Relaxed surfaces of Sr2GeSe4 (P21/m)

Miller indices refer to the conventional cell with roughly a = 6.8 Å, b = 6.9 Å, c = 8.8 Å, beta = 108.5°. A slab's termination, or an adsorbate's site, needn't be the most stable one. Unless it was free, the lattice is the bulk crystal's, which may come from another functional.

A (10-1) slab (4 Ge, 16 Se and 8 Sr atoms), relaxed in r2SCAN+rVV10 with the first 14 atoms held:
28
Lattice="6.9799 0 0 0 9.1829 0 0 0 25.5636" pbc="T T F"
Ge 1.745 3.747 10.184
Se 1.745 1.492 10.823
Sr 1.745 7.502 10.891
Se 3.543 4.855 11.196
Se 6.926 4.855 11.196
Se 5.235 8.335 11.543
Sr 5.235 2.251 11.722
Sr 1.745 4.47 13.842
Se 1.745 7.569 14.02
Se 0.054 1.866 14.367
Se 3.436 1.866 14.367
Se 5.235 5.229 14.74
Sr 5.235 8.402 14.673
Ge 5.235 2.974 15.38
Sr 1.745 1.078 7.889
Se 1.745 4.122 7.865
Se 0.079 7.671 8.24
Se 3.411 7.671 8.24
Se 5.235 1.864 8.547
Sr 5.235 5.112 8.617
Ge 5.235 8.768 9.192
Ge 1.745 7.136 16.372
Sr 1.745 1.609 16.947
Se 1.745 4.858 17.016
Se 3.569 8.233 17.324
Se 6.901 8.233 17.324
Se 5.235 2.599 17.699
Sr 5.235 5.644 17.675

A (11-2) slab (6 Ge, 24 Se and 12 Sr atoms), relaxed in r2SCAN+rVV10 with the first 20 atoms held:
42
Lattice="9.8861 0 0 1.8064 11.3922 0 0 0 26.0113" pbc="T T F"
Se 0.938 2.375 11.023
Se 6.772 7.916 11.195
Se 2.949 9.894 11.231
Se 6.877 4.087 11.285
Se 3.054 6.064 11.32
Se 7.081 0.213 11.493
Sr 10.052 8.922 12.534
Sr 4.09 3.342 12.581
Ge 7.141 6.04 12.551
Se 3.531 0.196 12.925
Se 9.417 5.888 13.086
Sr 8.857 2.741 13.431
Ge 5.806 0.043 13.46
Sr 4.702 8.553 13.478
Se 5.866 5.87 14.519
Se 0.008 0.019 14.691
Se 6.07 1.997 14.726
Se 1.919 7.582 14.78
Se 7.982 9.56 14.816
Se 2.123 3.708 14.988
Se 1.766 0.496 7.709
Se 1.964 4.453 7.804
Se 4.245 8.099 8.117
Ge 2.242 2.433 8.908
Sr 4.796 5.247 9.041
Se 10.298 8.212 9.34
Sr 9.294 0.073 9.45
Se 4.48 2.223 9.622
Ge 2.71 7.982 9.845
Sr 5.549 10.593 9.838
Sr 10.1 5.246 10.159
Sr 2.848 0.837 15.852
Sr 9.205 6.883 16.173
Ge 2.158 9.493 16.166
Se 8.467 3.861 16.39
Sr 3.653 6.01 16.561
Se 4.456 9.263 16.671
Sr 8.151 0.836 16.97
Ge 0.819 3.651 17.103
Se 10.509 9.376 17.894
Se 1.097 1.63 18.208
Se 1.295 5.587 18.303
